Relaxed point defects in Ho2HfPt9 (P4/mmm)

Each is one defect in a periodic cell, named by the atoms that it adds and removes. Nearby atoms may have rearranged, and its site needn't be the most stable one. Unless it was free, the lattice is the bulk crystal's, which may come from another functional.

One Hf vacancy (Hf7Ho16Pt72), relaxed in r2SCAN:
95
Lattice="8.107 8.107 0 -8.107 8.107 0 0 0 12.1551" pbc="T T T"
Pt -2.019 2.019 0
Pt 2.019 2.019 0
Hf 0 4.029 0
Hf -4.054 4.054 0
Hf 4.054 4.054 0
Pt -6.088 6.088 0
Pt -2.026 6.081 0
Pt 2.026 6.081 0
Pt 6.088 6.088 0
Hf -4.078 8.107 0
Hf 0 8.107 0
Hf 4.078 8.107 0
Pt -2.026 10.133 0
Pt 2.026 10.133 0
Hf 0 12.185 0
Pt 0 1.993 1.902
Pt -2.027 4.051 1.939
Pt 2.027 4.051 1.939
Pt -4.056 6.08 1.939
Pt 0 6.079 1.942
Pt 4.056 6.08 1.939
Pt -6.114 8.107 1.902
Pt -2.028 8.107 1.942
Pt 2.028 8.107 1.942
Pt 6.114 8.107 1.902
Pt -4.056 10.134 1.939
Pt 0 10.135 1.942
Pt 4.056 10.134 1.939
Pt -2.027 12.163 1.939
Pt 2.027 12.163 1.939
Pt 0 14.221 1.902
Ho 0 0 4.021
Pt -2.024 2.024 4
Pt 2.024 2.024 4
Ho 0 4.028 4.018
Ho -4.054 4.054 4.046
Ho 4.054 4.054 4.046
Pt -6.083 6.083 4
Pt -2.027 6.08 4.009
Pt 2.027 6.08 4.009
Pt 6.083 6.083 4
Ho -4.079 8.107 4.018
Ho 0 8.107 4.05
Ho 4.079 8.107 4.018
Pt -2.027 10.134 4.009
Pt 2.027 10.134 4.009
Ho 0 12.186 4.018
Pt 0 2.019 6.078
Pt -2.022 4.051 6.078
Pt 2.022 4.051 6.078
Pt -4.056 6.085 6.078
Pt 0 6.072 6.078
Pt 4.056 6.085 6.078
Pt -6.088 8.107 6.078
Pt -2.035 8.107 6.078
Pt 2.035 8.107 6.078
Pt 6.088 8.107 6.078
Pt -4.056 10.129 6.078
Pt 0 10.142 6.078
Pt 4.056 10.129 6.078
Pt -2.022 12.163 6.078
Pt 2.022 12.163 6.078
Pt 0 14.196 6.078
Ho 0 0 8.134
Ho 0 4.028 8.137
Ho -4.054 4.054 8.109
Ho 4.054 4.054 8.109
Pt -2.027 6.08 8.146
Pt 2.027 6.08 8.146
Ho -4.079 8.107 8.137
Ho 0 8.107 8.105
Ho 4.079 8.107 8.137
Pt -2.027 10.134 8.146
Pt 2.027 10.134 8.146
Ho 0 12.186 8.137
Pt -2.024 2.024 8.155
Pt 2.024 2.024 8.155
Pt -6.083 6.083 8.155
Pt 6.083 6.083 8.155
Pt -2.027 4.051 10.216
Pt 2.027 4.051 10.216
Pt -4.056 6.08 10.216
Pt 0 6.079 10.214
Pt 4.056 6.08 10.216
Pt -2.028 8.107 10.214
Pt 2.028 8.107 10.214
Pt -4.056 10.134 10.216
Pt 0 10.135 10.214
Pt 4.056 10.134 10.216
Pt -2.027 12.163 10.216
Pt 2.027 12.163 10.216
Pt 0 1.993 10.253
Pt -6.114 8.107 10.253
Pt 6.114 8.107 10.253
Pt 0 14.221 10.253
